Relaxed point defects in CoMn2Ti3P6O24 (R3)

Each is one defect in a periodic cell, named by the atoms that it adds and removes. Nearby atoms may have rearranged, and its site needn't be the most stable one. Unless it was free, the lattice is the bulk crystal's, which may come from another functional.

One O vacancy (Co2Mn4O47P12Ti6, net moment 26 μB), relaxed in r2SCAN+U:
71
Lattice="4.2877 -7.4259 0.0064 -4.2955 -7.4304 0.0026 -4.3043 -12.3741 -13.9673" pbc="T T T"
O -3.483 -23.682 -13.939
O -5.963 -22.312 -13.939
O -3.732 -18.698 -12.789
O -5.813 -17.204 -12.774
O -3.447 -16.125 -12.77
P -3.054 -24.447 -12.68
P -3.097 -20.108 -12.714
P -2.55 -14.865 -12.68
O -3.781 -25.775 -12.551
O -1.592 -19.985 -12.563
O -3.375 -13.61 -12.514
O -3.629 -20.845 -11.476
O -1.621 -14.991 -11.459
O -3.396 -23.61 -11.444
Ti -4.306 -17.342 -11.336
Mn -4.33 -12.397 -11.031
Ti -4.32 -22.282 -10.497
O -5.107 -18.745 -10.404
O -2.683 -17.344 -10.407
O -5.121 -15.946 -10.409
O -0.897 -18.628 -9.302
O -4.88 -13.768 -9.302
O -2.816 -12.209 -9.301
O -2.808 -22.327 -9.161
O -0.792 -16.138 -9.171
O -0.714 -13.544 -9.162
P -1.766 -17.349 -9.149
P -5.561 -15.157 -9.142
P -1.275 -12.093 -9.142
O -2.529 -17.285 -7.877
O -5.237 -15.867 -7.882
Ti -4.285 -12.404 -7.917
O -0.832 -11.455 -7.878
Mn 0.048 -14.88 -7.45
O -1.624 -19.856 -6.954
O -3.454 -13.81 -6.963
O -3.49 -11.021 -6.914
Co 0.03 -9.925 -6.919
O -1.453 -14.698 -5.822
O 0.908 -13.666 -5.772
O -3.667 -8.827 -5.813
P -2.988 -14.554 -5.696
P 1.827 -12.426 -5.663
P -3.031 -10.224 -5.673
O -3.667 -15.885 -5.481
O 1.012 -11.167 -5.468
O -1.53 -10.148 -5.504
O -3.288 -13.668 -4.475
O -1.507 -5.138 -4.475
Ti -0.01 -14.86 -4.352
O -3.572 -10.935 -4.419
Mn 0.009 -9.955 -4.016
O -0.843 -16.315 -3.489
Ti -4.21 -12.408 -3.472
O -2.644 -7.474 -3.472
O -0.765 -13.544 -3.328
O 1.471 -9.791 -2.333
O -0.914 -8.732 -2.303
O -0.617 -11.346 -2.227
P 3.011 -9.615 -2.2
P -1.781 -7.445 -2.191
O -0.798 -6.244 -2.183
O -0.654 -3.618 -2.144
O -2.762 -12.596 -2.032
P -1.178 -12.826 -1.947
Ti -0.045 -9.943 -0.97
O 3.407 -8.876 -0.969
O -2.598 -7.353 -0.948
Mn -0.035 -4.97 -0.466
Co -0.062 -14.782 -0.025
O 0.756 -8.489 -0.002
